Relaxed structures from a DFT study of Si on Sn's site in free-standing monolayer 1T-SnSe2

They can include metastable forms and reference structures, such as a clean host or a free molecule. Learned potentials proposed many of the starting structures, and made any amorphous part.

A slab (Se72SiSn35, charge +2), relaxed in r2SCAN+rVV10:
108
Lattice="22.8928 0 0 -11.4464 19.8258 0 0 0 19" pbc="T T F"
Se 9.538 14.209 7.616
Se 11.458 10.945 7.726
Se 13.38 14.288 7.725
Se 11.511 17.629 7.682
Se 13.334 1.1 7.839
Se 17.12 1.171 7.765
Se 11.423 4.381 7.826
Se 15.277 4.407 7.843
Se 9.515 7.661 7.799
Se 13.362 7.669 7.8
Se -3.79 11.021 7.841
Se 7.61 10.976 7.769
Se 15.283 10.976 7.78
Se -5.698 14.328 7.824
Se 5.737 14.352 7.815
Se 5.651 1.102 7.926
Se 9.499 1.092 7.872
Se 7.573 4.376 7.878
Se -1.878 7.72 7.917
Se 1.89 7.725 7.924
Se 5.684 7.673 7.864
Se 17.201 7.673 7.856
Se 0.013 11.037 7.881
Se 3.815 11.035 7.85
Se -1.892 14.342 7.866
Se 1.926 14.348 7.866
Se -7.604 17.646 7.885
Se -3.818 17.64 7.89
Se 0.011 17.635 7.877
Se 3.852 17.645 7.859
Se 7.725 17.701 7.875
Se 1.763 1.033 8.039
Se 21.093 1.057 7.999
Se 3.705 4.327 8.012
Se 19.17 4.339 7.985
Se 0.001 4.44 8.036
Si 11.416 19.662 8.741
Sn 9.573 16.286 9.135
Sn 18.89 0.126 9.295
Sn 9.533 9.868 9.336
Sn 11.48 13.118 9.269
Sn 7.619 13.163 9.329
Sn -9.44 16.384 9.348
Sn 11.422 0.005 9.446
Sn 15.212 0.012 9.416
Sn 9.515 3.3 9.434
Sn 13.334 3.313 9.406
Sn 7.615 6.593 9.429
Sn 11.435 6.589 9.386
Sn 15.256 6.611 9.421
Sn -5.705 9.913 9.402
Sn 5.719 9.911 9.408
Sn 13.364 9.869 9.351
Sn -7.584 13.156 9.354
Sn -3.796 13.212 9.426
Sn 3.818 13.222 9.43
Sn 5.719 16.505 9.434
Sn 7.616 -0.001 9.478
Sn 5.691 3.314 9.519
Sn 17.154 3.371 9.461
Sn -3.81 6.671 9.496
Sn 3.808 6.651 9.506
Sn -1.901 9.943 9.461
Sn 1.916 9.944 9.468
Sn 0.008 13.232 9.453
Sn -5.69 16.489 9.45
Sn -1.897 16.523 9.462
Sn 1.91 16.526 9.454
Sn -7.618 19.82 9.523
Sn 0.005 6.683 9.561
Sn -1.846 3.454 9.724
Sn 1.836 3.424 9.751
Se 11.394 15.402 10.82
Se 11.442 8.814 10.935
Se 9.561 12.12 10.872
Se 13.348 12.106 10.905
Se 7.747 15.465 10.895
Se 19.097 2.098 11.048
Se 11.448 2.205 11.006
Se 15.275 2.196 10.989
Se 9.539 5.507 10.994
Se 13.344 5.504 10.983
Se 17.15 5.519 11.049
Se 7.647 8.828 10.967
Se 15.253 8.82 10.971
Se -3.848 8.884 11.038
Se 3.857 8.894 11.044
Se -5.734 12.109 10.98
Se -1.906 12.145 11.031
Se 1.931 12.155 11.033
Se 5.774 12.158 10.975
Se -7.621 15.326 10.982
Se -3.811 15.406 11.03
Se 0.017 15.435 11.038
Se 3.853 15.434 11.022
Se -1.916 18.723 11.046
Se 1.929 18.733 11.025
Se 5.805 18.734 10.98
Se 11.263 19.201 10.99
Se 3.779 2.144 11.129
Se 7.616 2.191 11.051
Se 5.732 5.521 11.065
Se 0.003 8.894 11.082
Se -5.763 18.667 11.079
Se -1.987 5.675 11.169
Se 1.966 5.672 11.178
Se -9.449 18.395 11.199
Se -0.032 2.682 11.384

A slab (Se72SiSn35, charge +2), relaxed in r2SCAN+rVV10:
108
Lattice="22.8928 0 0 -11.4464 19.8258 0 0 0 19" pbc="T T F"
Se 15.277 10.89 7.65
Se 21.03 1.099 7.729
Se 11.432 10.986 7.723
Se 9.507 14.322 7.7
Se 13.372 14.338 7.682
Se 9.538 1.097 7.835
Se 13.354 1.088 7.801
Se 17.162 1.103 7.756
Se 11.428 4.393 7.796
Se 15.25 4.398 7.769
Se 19.086 4.404 7.801
Se 9.506 7.683 7.804
Se 13.334 7.674 7.753
Se 17.189 7.689 7.801
Se 7.594 10.989 7.801
Se 5.697 14.309 7.812
Se 3.806 17.608 7.822
Se 7.611 17.647 7.755
Se 11.414 17.84 7.775
Se 5.651 1.073 7.95
Se 0.024 4.359 7.906
Se 7.587 4.376 7.868
Se -1.898 7.698 7.891
Se 1.896 7.671 7.918
Se 5.675 7.657 7.881
Se -3.82 11.042 7.887
Se -0.014 11.005 7.91
Se 3.786 10.988 7.876
Se -1.941 14.322 7.932
Se 1.882 14.301 7.881
Se -3.83 17.601 7.935
Se -0.01 17.599 7.869
Se 3.764 4.306 7.958
Se -5.769 14.439 7.977
Se -7.559 17.652 7.951
Se 1.764 0.827 8.161
Sn 15.245 13.004 9.117
Si 22.592 0.162 9.166
Sn 11.399 13.193 9.248
Sn 13.24 16.535 9.169
Sn 19.046 0.007 9.314
Sn 17.146 3.305 9.344
Sn 15.25 6.591 9.348
Sn 13.321 9.865 9.297
Sn 9.526 16.533 9.264
Sn 9.547 3.319 9.409
Sn 13.348 3.299 9.366
Sn 20.955 3.337 9.404
Sn 7.612 6.591 9.428
Sn 11.431 6.598 9.366
Sn 19.07 6.598 9.421
Sn 5.703 9.89 9.433
Sn 9.507 9.892 9.352
Sn 17.185 9.868 9.386
Sn 3.805 13.201 9.441
Sn 7.615 13.209 9.35
Sn 1.912 16.511 9.44
Sn 5.711 16.508 9.384
Sn 0.036 19.821 9.414
Sn 3.823 19.819 9.376
Sn 7.714 0.034 9.456
Sn 5.724 3.286 9.509
Sn -0.003 6.591 9.494
Sn 3.79 6.57 9.503
Sn -1.907 9.902 9.481
Sn 1.9 9.895 9.489
Sn -3.817 13.217 9.519
Sn -0.004 13.204 9.494
Sn -1.884 16.526 9.502
Sn 1.868 3.234 9.557
Sn -5.668 16.613 9.619
Sn -7.516 19.76 9.655
Se 13.384 12.193 10.817
Se 11.457 15.412 10.801
Se 9.814 18.817 10.77
Se -0.104 1.96 10.897
Se 15.273 2.2 10.939
Se 19.071 2.164 10.914
Se 13.355 5.513 10.938
Se 11.454 8.845 10.925
Se 15.228 8.827 10.908
Se 9.559 12.126 10.899
Se -5.849 12.153 10.947
Se 7.685 15.455 10.913
Se 5.794 18.724 10.948
Se 7.679 2.228 11.037
Se 11.465 2.21 10.972
Se -1.937 5.472 11.033
Se 9.557 5.526 10.984
Se 17.148 5.49 10.952
Se -3.852 8.804 11.019
Se 7.636 8.808 10.986
Se 5.749 12.125 10.985
Se 3.84 15.42 11.002
Se -1.834 18.746 11.038
Se 1.96 18.73 10.993
Se 3.772 2.13 11.149
Se 1.871 5.453 11.098
Se 5.715 5.483 11.062
Se -0.015 8.791 11.068
Se 3.814 8.794 11.053
Se -1.927 12.098 11.078
Se 1.914 12.107 11.054
Se -3.824 15.408 11.125
Se 0.013 15.416 11.06
Se -5.505 18.821 11.16
Se -7.784 16.003 11.318
Se -9.013 18.069 11.35

A slab (Se72SiSn35, charge +2), relaxed in r2SCAN+rVV10:
108
Lattice="22.8928 0 0 -11.4464 19.8258 0 0 0 19" pbc="T T F"
Se -10.785 19.451 7.574
Se 2.393 1.155 7.685
Se -0.063 4.363 8.005
Se 3.89 4.414 7.958
Se 5.863 1.081 8.07
Se 7.682 4.414 8.079
Se 19.006 4.422 8.107
Se -1.935 7.702 8.096
Se 1.907 7.698 8.057
Se 5.743 7.725 8.063
Se 9.562 7.729 8.104
Se 13.354 7.727 8.138
Se 17.144 7.73 8.137
Se -3.821 11.018 8.148
Se -0.006 11.012 8.126
Se 3.815 11.022 8.126
Se 7.634 11.036 8.112
Se 11.453 11.049 8.112
Se 15.251 11.056 8.14
Se 9.524 14.38 8.147
Se -7.573 17.542 8.121
Se 9.588 1.097 8.157
Se 13.344 1.108 8.192
Se 17.083 1.1 8.18
Se 20.805 1.065 8.195
Se 11.465 4.414 8.15
Se 15.245 4.411 8.174
Se -5.71 14.317 8.181
Se -1.902 14.316 8.167
Se 1.913 14.323 8.172
Se 5.719 14.329 8.197
Se 13.339 14.443 8.167
Se -3.764 17.62 8.157
Se 0.02 17.628 8.185
Se 3.812 17.636 8.2
Se 7.633 17.604 8.209
Sn 1.958 3.355 9.46
Sn 5.778 3.307 9.613
Sn 20.904 3.347 9.632
Sn -0.007 6.606 9.618
Sn 3.83 6.609 9.61
Sn -7.52 19.812 9.616
Sn 7.694 0.012 9.732
Si 22.592 0.127 9.669
Sn 9.559 3.316 9.718
Sn 7.645 6.616 9.659
Sn 11.447 6.622 9.715
Sn 15.248 6.626 9.735
Sn 19.054 6.624 9.7
Sn -5.72 9.915 9.725
Sn -1.906 9.902 9.704
Sn 1.9 9.895 9.68
Sn 5.712 9.892 9.683
Sn 9.539 9.914 9.686
Sn 13.354 9.924 9.708
Sn -7.596 13.203 9.747
Sn 0.001 13.2 9.735
Sn 3.787 13.192 9.75
Sn 7.586 13.161 9.738
Sn 11.45 13.22 9.688
Sn -5.633 16.523 9.737
Sn 11.452 0.012 9.772
Sn 15.208 0.021 9.79
Sn 18.943 0.04 9.763
Sn 13.342 3.323 9.765
Sn 17.131 3.326 9.762
Sn -3.79 13.201 9.751
Sn -1.876 16.514 9.754
Sn 1.888 16.512 9.771
Sn 5.643 16.51 9.784
Sn 9.316 16.381 9.856
Sn -9.324 16.48 9.856
Se -9.73 18.862 10.938
Se 0.074 1.997 10.959
Se 3.792 2.225 11.106
Se 1.889 5.421 11.147
Se 9.736 18.763 11.093
Se -1.87 5.475 11.236
Se 5.704 5.497 11.198
Se 0.008 8.764 11.249
Se 3.8 8.761 11.24
Se 11.435 15.514 11.214
Se 7.622 2.228 11.277
Se 11.439 2.224 11.339
Se 19.09 2.242 11.331
Se 9.523 5.531 11.278
Se 13.344 5.54 11.321
Se 17.174 5.532 11.312
Se -3.802 8.796 11.293
Se 7.626 8.814 11.253
Se 15.255 8.843 11.301
Se 11.438 8.85 11.282
Se -5.713 12.109 11.326
Se -1.895 12.086 11.314
Se 1.898 12.072 11.306
Se 5.706 12.076 11.311
Se 9.54 12.145 11.276
Se 13.346 12.163 11.287
Se -3.792 15.415 11.337
Se 0 15.395 11.341
Se -5.743 18.744 11.288
Se -1.907 18.72 11.341
Se 15.257 2.219 11.361
Se -7.559 15.414 11.4
Se 3.789 15.396 11.358
Se 7.55 15.384 11.426
Se 1.902 18.715 11.364
Se 5.727 18.707 11.372

A slab (Se72SiSn35, charge +2, net moment 2 μB), relaxed in r2SCAN+rVV10:
108
Lattice="22.8928 0 0 -11.4464 19.8258 0 0 0 19" pbc="T T F"
Se 17.09 1.177 7.709
Se 11.574 17.663 7.749
Se 13.328 1.099 7.83
Se 11.432 4.406 7.828
Se 15.253 4.432 7.813
Se 9.529 7.702 7.835
Se 13.356 7.709 7.832
Se 7.628 11.015 7.848
Se 11.447 11.007 7.829
Se 9.542 14.307 7.826
Se 13.37 14.29 7.829
Se 7.628 17.68 7.849
Se 21.115 1.041 7.903
Se 1.856 1.086 7.94
Se 5.7 1.101 7.896
Se 9.517 1.095 7.87
Se 3.773 4.375 7.927
Se 7.609 4.401 7.861
Se 19.131 4.37 7.889
Se -1.89 7.707 7.916
Se 1.9 7.712 7.918
Se 5.707 7.7 7.872
Se 17.19 7.696 7.867
Se -3.802 11.017 7.896
Se 0.004 11.017 7.911
Se 3.808 11.023 7.885
Se 15.282 11.004 7.854
Se -5.71 14.32 7.897
Se -1.903 14.324 7.909
Se 1.911 14.318 7.894
Se 5.732 14.326 7.869
Se -7.609 17.631 7.932
Se -3.815 17.627 7.918
Se -0.004 17.621 7.892
Se 3.83 17.623 7.868
Se 0.009 4.421 7.961
Si 11.496 19.734 8.632
Sn 18.844 0.071 9.212
Sn 9.537 3.311 9.431
Sn 13.336 3.316 9.395
Sn 17.134 3.353 9.382
Sn 7.634 6.612 9.436
Sn 11.441 6.608 9.41
Sn 15.251 6.619 9.421
Sn 5.723 9.915 9.448
Sn 9.539 9.897 9.415
Sn 13.358 9.895 9.418
Sn -7.6 13.177 9.445
Sn 7.616 13.187 9.438
Sn 11.458 13.169 9.414
Sn -9.469 16.408 9.424
Sn 9.521 16.391 9.42
Sn 3.752 19.823 9.405
Sn 7.652 0 9.481
Sn 11.432 0.002 9.45
Sn 5.735 3.324 9.469
Sn -3.818 6.645 9.471
Sn 3.827 6.643 9.483
Sn 0.006 6.662 9.526
Sn -5.714 9.913 9.455
Sn -1.904 9.931 9.493
Sn 1.915 9.933 9.49
Sn -3.8 13.211 9.487
Sn 0.005 13.221 9.489
Sn 3.812 13.216 9.468
Sn -5.682 16.497 9.505
Sn -1.895 16.516 9.493
Sn 1.9 16.515 9.47
Sn 5.702 16.496 9.462
Sn -7.549 19.821 9.506
Sn -1.884 3.399 9.551
Sn 1.908 3.396 9.592
Se 19.14 2.052 10.942
Se 7.626 2.204 11.036
Se 11.459 2.21 11.004
Se 15.286 2.194 10.957
Se 5.727 5.51 11.043
Se 9.544 5.507 11.004
Se 13.358 5.498 10.987
Se 17.177 5.476 11.012
Se 7.643 8.813 11.012
Se 11.446 8.805 10.994
Se 15.265 8.796 11.013
Se -5.726 12.106 11.049
Se 5.736 12.123 11.034
Se 9.548 12.121 10.996
Se 13.356 12.109 11.002
Se 3.823 15.433 11.049
Se 7.597 15.401 11.045
Se 11.515 15.406 11.007
Se 1.923 18.743 11.033
Se 5.776 18.761 10.973
Se 11.412 19.535 10.959
Se 3.797 2.176 11.066
Se -1.942 5.56 11.109
Se 1.931 5.581 11.122
Se -3.829 8.823 11.057
Se 0.003 8.842 11.088
Se 3.833 8.835 11.058
Se -1.903 12.124 11.074
Se 1.919 12.132 11.066
Se -7.617 15.391 11.059
Se -3.797 15.412 11.08
Se 0.01 15.427 11.067
Se -5.717 18.711 11.1
Se -1.899 18.732 11.061
Se -9.376 18.545 11.242
Se -0.009 2.579 11.291

A slab (Se72SiSn35), relaxed in r2SCAN+rVV10:
108
Lattice="22.8928 0 0 -11.4464 19.8258 0 0 0 19" pbc="T T F"
Se 5.685 1.091 7.907
Se 9.531 1.089 7.907
Se 13.37 1.088 7.916
Se 17.21 1.091 7.925
Se -0.002 4.396 7.941
Se 3.786 4.379 7.917
Se 7.621 4.4 7.894
Se 11.449 4.399 7.889
Se 15.276 4.398 7.903
Se 19.106 4.376 7.926
Se -1.899 7.704 7.949
Se 1.9 7.706 7.948
Se 5.706 7.707 7.918
Se 9.534 7.713 7.891
Se 13.361 7.711 7.891
Se 17.188 7.703 7.919
Se -3.805 11.015 7.942
Se 7.625 11.03 7.919
Se 11.447 11.026 7.897
Se 15.269 11.027 7.911
Se -5.721 14.323 7.93
Se 5.723 14.326 7.948
Se 9.547 14.356 7.919
Se 13.343 14.355 7.91
Se -7.641 17.627 7.923
Se -3.82 17.616 7.928
Se 0.004 17.612 7.939
Se 3.825 17.617 7.947
Se 7.638 17.628 7.941
Se 1.743 1.009 7.995
Se 21.146 1.008 8.004
Se 0.002 11.012 7.96
Se 3.808 11.018 7.95
Se -1.904 14.315 7.95
Se 1.91 14.316 7.959
Se 11.444 17.81 7.996
Si 0.002 -0.002 9.505
Sn 3.765 -0.001 9.492
Sn 7.609 -0.001 9.487
Sn 11.447 -0.001 9.494
Sn 15.286 -0.001 9.505
Sn 19.13 -0.001 9.511
Sn -1.881 3.258 9.511
Sn 1.883 3.258 9.503
Sn 5.712 3.296 9.473
Sn 9.536 3.3 9.464
Sn 13.359 3.301 9.471
Sn 17.182 3.296 9.488
Sn -3.803 6.588 9.508
Sn 0.001 6.594 9.53
Sn 3.805 6.587 9.504
Sn 7.627 6.605 9.469
Sn 11.447 6.608 9.458
Sn 15.267 6.605 9.473
Sn -5.722 9.912 9.498
Sn -1.907 9.907 9.531
Sn 1.909 9.907 9.535
Sn 5.724 9.912 9.504
Sn 9.539 9.917 9.471
Sn 13.355 9.917 9.468
Sn -7.641 13.236 9.491
Sn -3.819 13.218 9.52
Sn 0.001 13.216 9.538
Sn 3.821 13.218 9.534
Sn 7.643 13.236 9.505
Sn 11.447 13.23 9.477
Sn -5.734 16.527 9.507
Sn -1.911 16.523 9.518
Sn 1.913 16.523 9.529
Sn 5.736 16.527 9.53
Sn -9.564 16.565 9.494
Sn 9.566 16.565 9.505
Se 0.004 2.014 11.012
Se 7.626 2.204 11.049
Se 9.54 5.504 11.038
Se 13.352 5.507 11.042
Se 11.448 8.809 11.04
Se -9.697 18.816 11.002
Se 9.704 18.815 11.012
Se 3.812 2.195 11.064
Se 11.445 2.21 11.051
Se 15.266 2.207 11.063
Se 19.085 2.197 11.078
Se -1.897 5.47 11.093
Se 1.901 5.467 11.089
Se 5.728 5.496 11.057
Se 17.167 5.5 11.065
Se -3.822 8.798 11.086
Se 0 8.8 11.107
Se 3.822 8.794 11.089
Se 7.641 8.804 11.056
Se 15.254 8.808 11.054
Se -5.739 12.12 11.076
Se -1.914 12.114 11.105
Se 1.912 12.113 11.111
Se 5.741 12.117 11.089
Se 9.55 12.117 11.059
Se 13.35 12.119 11.053
Se -7.655 15.447 11.073
Se -3.827 15.427 11.089
Se -0.003 15.426 11.103
Se 3.824 15.426 11.106
Se 7.661 15.445 11.09
Se 11.451 15.427 11.066
Se -5.758 18.732 11.071
Se -1.92 18.735 11.073
Se 1.916 18.736 11.083
Se 5.76 18.734 11.092

A slab (Se72SiSn35, charge +1, net moment 1 μB), relaxed in r2SCAN+rVV10:
108
Lattice="22.8928 0 0 -11.4464 19.8258 0 0 0 19" pbc="T T F"
Se 5.685 1.093 7.948
Se 9.52 1.103 7.943
Se 13.354 1.102 7.911
Se 17.2 1.091 7.874
Se 0.016 4.393 7.898
Se 3.805 4.375 7.929
Se 11.435 4.416 7.942
Se 15.252 4.412 7.898
Se 19.1 4.384 7.874
Se -1.901 7.705 7.903
Se 1.917 7.698 7.92
Se 13.34 7.718 7.947
Se 17.168 7.711 7.916
Se -3.825 11.021 7.929
Se -0.001 11.012 7.915
Se 3.827 11.009 7.932
Se -1.924 14.325 7.931
Se 1.911 14.319 7.916
Se 5.741 14.316 7.928
Se 9.562 14.342 7.944
Se -0.009 17.624 7.925
Se 3.825 17.616 7.905
Se 7.652 17.611 7.906
Se 1.754 1 7.998
Se 21.157 1 7.958
Se 7.627 4.408 7.953
Se 5.727 7.7 7.952
Se 9.536 7.714 7.968
Se 7.643 11.018 7.959
Se 11.443 11.019 7.966
Se 15.25 11.03 7.955
Se -5.742 14.335 7.96
Se 13.34 14.354 7.963
Se -7.649 17.628 7.964
Se -3.841 17.625 7.954
Se 11.456 17.803 8.006
Sn -1.88 3.263 9.446
Sn 17.181 3.297 9.436
Sn 7.68 19.822 9.447
Si 0.001 0 9.494
Sn 3.768 0.002 9.535
Sn 7.612 0 9.528
Sn 11.447 -0.002 9.502
Sn 1.885 3.263 9.493
Sn 5.714 3.297 9.516
Sn 9.537 3.299 9.526
Sn 13.359 3.3 9.492
Sn -3.803 6.59 9.47
Sn 0.001 6.596 9.488
Sn 3.804 6.586 9.512
Sn 7.629 6.603 9.546
Sn 11.449 6.607 9.545
Sn 15.267 6.606 9.496
Sn -5.723 9.912 9.511
Sn -1.908 9.908 9.491
Sn 1.906 9.907 9.492
Sn 5.724 9.912 9.528
Sn 13.356 9.916 9.537
Sn -7.642 13.233 9.543
Sn -3.819 13.218 9.522
Sn -0.001 13.218 9.488
Sn 3.819 13.221 9.498
Sn 7.644 13.237 9.526
Sn 11.448 13.227 9.534
Sn -1.91 16.523 9.517
Sn 1.911 16.524 9.492
Sn 5.733 16.526 9.496
Sn 9.563 16.56 9.508
Sn 13.328 16.561 9.548
Sn 3.836 19.823 9.468
Sn 9.542 9.917 9.553
Sn -5.732 16.526 9.56
Se -0.01 2.018 10.986
Se 15.293 2.196 11.046
Se 19.098 2.192 11.026
Se -1.895 5.462 11.045
Se 17.191 5.482 11.047
Se 5.768 18.739 11.049
Se -9.71 18.826 11.029
Se 9.695 18.829 10.992
Se 3.793 2.204 11.093
Se 7.621 2.2 11.103
Se 11.46 2.195 11.085
Se 1.882 5.471 11.076
Se 5.706 5.497 11.103
Se 9.541 5.496 11.116
Se 13.377 5.491 11.089
Se -3.804 8.789 11.066
Se -0.001 8.799 11.068
Se 3.802 8.8 11.089
Se 7.624 8.812 11.118
Se 11.455 8.81 11.122
Se 15.275 8.8 11.093
Se -5.72 12.115 11.102
Se -1.897 12.107 11.08
Se 1.909 12.112 11.075
Se 5.722 12.129 11.095
Se 9.536 12.132 11.116
Se 13.353 12.123 11.118
Se -7.652 15.446 11.126
Se -3.807 15.417 11.109
Se 0.01 15.415 11.078
Se 3.822 15.426 11.072
Se 11.435 15.439 11.107
Se 7.646 15.461 11.088
Se -5.757 18.734 11.117
Se -1.908 18.724 11.092
Se 1.93 18.727 11.063

A slab (Se72SiSn35, charge +1, net moment 1 μB), relaxed in r2SCAN+rVV10:
108
Lattice="22.8928 0 0 -11.4464 19.8258 0 0 0 19" pbc="T T F"
Se 11.533 17.573 7.701
Se 21.019 1.09 7.778
Se 17.092 1.157 7.832
Se 15.255 4.412 7.931
Se 13.348 7.689 7.933
Se 11.445 10.987 7.91
Se 15.279 10.998 7.938
Se 9.547 14.332 7.913
Se 13.38 14.316 7.92
Se 7.695 17.641 7.933
Se 9.478 1.083 8.019
Se 13.318 1.093 7.956
Se 7.565 4.369 8.025
Se 11.409 4.384 7.959
Se 19.154 4.361 8.013
Se -1.877 7.715 8.022
Se 5.685 7.676 8.017
Se 9.506 7.681 7.957
Se 17.194 7.686 7.964
Se -3.791 11.019 7.988
Se 0.017 11.025 8.024
Se 3.82 11.028 8.009
Se 7.622 11.015 7.961
Se -5.698 14.328 7.996
Se -1.893 14.33 8.021
Se 1.925 14.33 8.012
Se 5.746 14.341 7.979
Se -7.595 17.636 8.042
Se -3.82 17.625 8.049
Se 0.001 17.622 8.016
Se 3.834 17.625 7.972
Se 5.603 1.068 8.103
Se 3.709 4.31 8.131
Se 0.021 4.424 8.085
Se 1.903 7.712 8.051
Se 1.678 0.958 8.178
Si 11.216 19.617 8.721
Sn 18.979 0.086 9.278
Sn 15.237 0.005 9.511
Sn 13.334 3.306 9.517
Sn 17.161 3.335 9.5
Sn 11.43 6.596 9.52
Sn 15.256 6.605 9.522
Sn -5.712 9.907 9.536
Sn 9.533 9.894 9.512
Sn 13.357 9.889 9.5
Sn -7.607 13.185 9.526
Sn 7.663 13.234 9.532
Sn 11.464 13.176 9.47
Sn -9.475 16.469 9.535
Sn 9.639 16.538 9.466
Sn 11.425 0 9.576
Sn 9.507 3.295 9.574
Sn -3.805 6.628 9.573
Sn 3.797 6.612 9.639
Sn 7.608 6.59 9.573
Sn -1.9 9.925 9.592
Sn 1.92 9.929 9.611
Sn 5.729 9.921 9.569
Sn -3.801 13.21 9.583
Sn 0.014 13.224 9.6
Sn 3.834 13.229 9.583
Sn -5.702 16.498 9.624
Sn -1.898 16.519 9.613
Sn 1.92 16.526 9.582
Sn 5.746 16.526 9.552
Sn -3.849 19.814 9.633
Sn 5.674 3.281 9.656
Sn -1.84 3.366 9.693
Sn 0.002 6.642 9.651
Sn -7.693 19.76 9.733
Sn 1.811 3.328 9.814
Se 10.35 18.947 10.756
Se 19.101 2.074 11.033
Se 11.473 15.381 11.041
Se 5.835 18.774 11.037
Se 11.451 2.206 11.131
Se 15.282 2.2 11.073
Se 9.538 5.504 11.132
Se 13.35 5.499 11.095
Se 17.165 5.482 11.115
Se -3.837 8.83 11.147
Se 7.642 8.815 11.126
Se 11.447 8.806 11.086
Se 15.259 8.797 11.095
Se -5.73 12.098 11.129
Se 9.566 12.116 11.079
Se 13.355 12.091 11.072
Se 5.774 12.164 11.135
Se 3.859 15.449 11.15
Se 7.73 15.521 11.089
Se 1.944 18.74 11.139
Se 7.617 2.192 11.196
Se 5.715 5.502 11.198
Se -1.963 5.569 11.213
Se -0.002 8.849 11.197
Se 3.844 8.855 11.181
Se -1.902 12.123 11.171
Se 1.933 12.141 11.175
Se -7.629 15.36 11.15
Se -3.802 15.399 11.187
Se 0.026 15.43 11.177
Se -5.729 18.678 11.247
Se -1.9 18.723 11.187
Se 3.757 2.145 11.262
Se -0.074 2.34 11.299
Se 1.917 5.592 11.269
Se -9.503 18.498 11.275

A slab (Se72SiSn35, charge +1, net moment 1 μB), relaxed in r2SCAN+rVV10:
108
Lattice="22.8928 0 0 -11.4464 19.8258 0 0 0 19" pbc="T T F"
Se 1.899 1.148 7.701
Se 11.408 17.619 7.724
Se 5.748 1.114 7.85
Se 9.562 1.096 7.927
Se 3.776 4.4 7.923
Se 7.646 4.418 7.895
Se 11.481 4.395 7.934
Se 5.717 7.714 7.932
Se 9.549 7.71 7.918
Se 13.381 7.693 7.934
Se 7.629 11.03 7.942
Se 11.442 11.007 7.906
Se 15.277 11.003 7.928
Se -5.727 14.323 7.933
Se 13.35 14.289 7.855
Se -7.642 17.63 7.852
Se -3.819 17.626 7.932
Se 13.413 1.087 7.99
Se -0.038 4.423 8.039
Se 15.327 4.37 8
Se -1.901 7.703 8.023
Se 1.883 7.714 7.994
Se 17.208 7.673 7.984
Se -3.81 11.015 7.978
Se -0.007 11.014 8
Se 3.801 11.023 7.979
Se -1.912 14.322 7.977
Se 1.903 14.324 8.002
Se 5.708 14.341 8.006
Se 9.527 14.382 7.963
Se 0.005 17.619 7.979
Se 3.83 17.62 8.032
Se 17.313 1.064 8.114
Se 19.172 4.31 8.098
Se 7.605 17.647 8.065
Se 21.256 0.957 8.236
Si -11.13 19.654 8.734
Sn 13.326 16.509 9.35
Sn 3.811 0.029 9.358
Sn 5.737 3.32 9.446
Sn 7.625 0.009 9.486
Sn 11.449 0.001 9.54
Sn 1.886 3.344 9.545
Sn 9.555 3.305 9.49
Sn 13.38 3.299 9.545
Sn 3.823 6.624 9.519
Sn 7.643 6.612 9.492
Sn 11.461 6.603 9.5
Sn 15.279 6.594 9.542
Sn -5.723 9.914 9.538
Sn 5.722 9.915 9.524
Sn 9.544 9.909 9.5
Sn 13.361 9.905 9.493
Sn -3.824 13.225 9.545
Sn 7.618 13.209 9.542
Sn 11.437 13.208 9.467
Sn 15.253 13.223 9.488
Sn -5.727 16.528 9.493
Sn -1.916 16.527 9.545
Sn 17.211 3.282 9.643
Sn -3.802 6.605 9.605
Sn 0 6.634 9.622
Sn -1.915 9.923 9.584
Sn 1.905 9.924 9.576
Sn -0.009 13.224 9.575
Sn 3.805 13.216 9.579
Sn 1.897 16.524 9.587
Sn 5.702 16.51 9.637
Sn 9.478 16.537 9.616
Sn 3.829 19.815 9.616
Sn -1.827 3.32 9.771
Sn 7.663 19.745 9.802
Se -10.007 19.036 10.684
Se 3.814 2.162 10.994
Se 7.613 2.209 11.047
Se -7.706 15.512 11.026
Se 11.504 15.464 11.017
Se -5.833 18.75 11.028
Se 11.439 2.209 11.1
Se 5.729 5.49 11.064
Se 9.54 5.504 11.07
Se 13.354 5.51 11.106
Se 3.831 8.806 11.124
Se 7.639 8.807 11.081
Se 11.453 8.814 11.073
Se 15.255 8.819 11.098
Se -1.928 12.135 11.145
Se 5.725 12.092 11.131
Se 9.559 12.121 11.081
Se 13.344 12.134 11.054
Se -5.76 12.154 11.102
Se -3.853 15.444 11.106
Se -0.027 15.429 11.147
Se -1.959 18.741 11.101
Se 15.263 2.201 11.175
Se 1.947 5.521 11.156
Se 17.175 5.513 11.17
Se -1.908 5.58 11.241
Se -3.837 8.842 11.152
Se 0.005 8.837 11.172
Se 1.901 12.119 11.155
Se 3.791 15.401 11.179
Se 7.623 15.358 11.181
Se 1.868 18.729 11.157
Se 19.137 2.183 11.265
Se 0.122 2.409 11.289
Se 9.445 18.56 11.299
Se 5.653 18.692 11.255
